Relaxed point defects in Mo4N3 (Imm2)

Each is one defect in a periodic cell, named by the atoms that it adds and removes. Nearby atoms may have rearranged, and its site needn't be the most stable one. Unless it was free, the lattice is the bulk crystal's, which may come from another functional.

One interstitial C atom (CMo40N30), relaxed in r2SCAN with the lattice free:
71
Lattice="14.3033 0 0 0 7.1144 -7.5287 -7.1517 -3.5585 11.2917" pbc="T T T"
N -0.005 4.975 -4.605
N 2.857 4.974 -4.597
N 5.725 4.974 -4.597
N 8.587 4.975 -4.605
N 11.443 4.977 -4.623
Mo 4.291 3.565 -1.168
Mo -1.425 3.547 -1.145
Mo 10.007 3.547 -1.145
Mo 1.438 3.552 -1.149
Mo 7.145 3.552 -1.149
N 4.291 1.455 -0.957
N 1.43 1.442 -0.881
N 7.153 1.442 -0.881
N 10.019 1.418 -0.863
N 12.867 1.418 -0.863
Mo 0.053 0.005 0.017
Mo 8.53 0.005 0.017
N -2.86 3.548 0.428
N 2.876 3.534 0.463
N 5.706 3.534 0.463
N 0.003 3.555 0.454
N 8.579 3.555 0.454
C 4.291 -0.003 1.304
Mo -1.418 2.103 1.267
Mo 1.429 2.107 1.302
Mo 4.291 2.12 1.267
Mo 7.153 2.107 1.302
Mo 10 2.103 1.267
Mo -0.018 -0.002 2.641
Mo 8.6 -0.002 2.641
Mo 11.443 -0.012 2.597
Mo 2.78 0.005 2.729
Mo 5.803 0.005 2.729
N -2.86 2.093 2.796
N -0.005 2.113 2.891
N 2.856 2.141 2.93
N 5.726 2.141 2.93
N 8.587 2.113 2.891
Mo -4.342 3.556 3.704
Mo -1.379 3.556 3.704
Mo 4.291 3.556 3.727
N -1.461 0.012 4.234
N 10.043 0.012 4.234
N 1.365 -0.007 4.276
N 4.291 0.003 4.266
N 7.217 -0.007 4.276
Mo -2.86 1.427 5.037
Mo -2.86 -1.479 5.053
Mo -0.013 -1.462 5.072
Mo 8.595 -1.462 5.072
Mo 2.854 -1.448 5.071
Mo 5.729 -1.448 5.071
Mo -5.716 1.446 5.085
Mo -0.005 1.446 5.085
Mo 2.844 1.437 5.073
Mo 5.738 1.437 5.073
N -4.285 -1.434 6.667
N -1.436 -1.434 6.667
N 1.434 -1.433 6.679
N 4.291 -1.432 6.668
N 7.149 -1.433 6.679
Mo -5.741 -0.014 7.536
Mo -2.86 -0.011 7.498
Mo 0.02 -0.014 7.536
Mo 2.874 -0.009 7.532
Mo 5.708 -0.009 7.532
Mo -4.294 -2.11 8.798
Mo -1.427 -2.11 8.798
Mo 1.436 -2.112 8.816
Mo 4.291 -2.094 8.815
Mo 7.146 -2.112 8.816
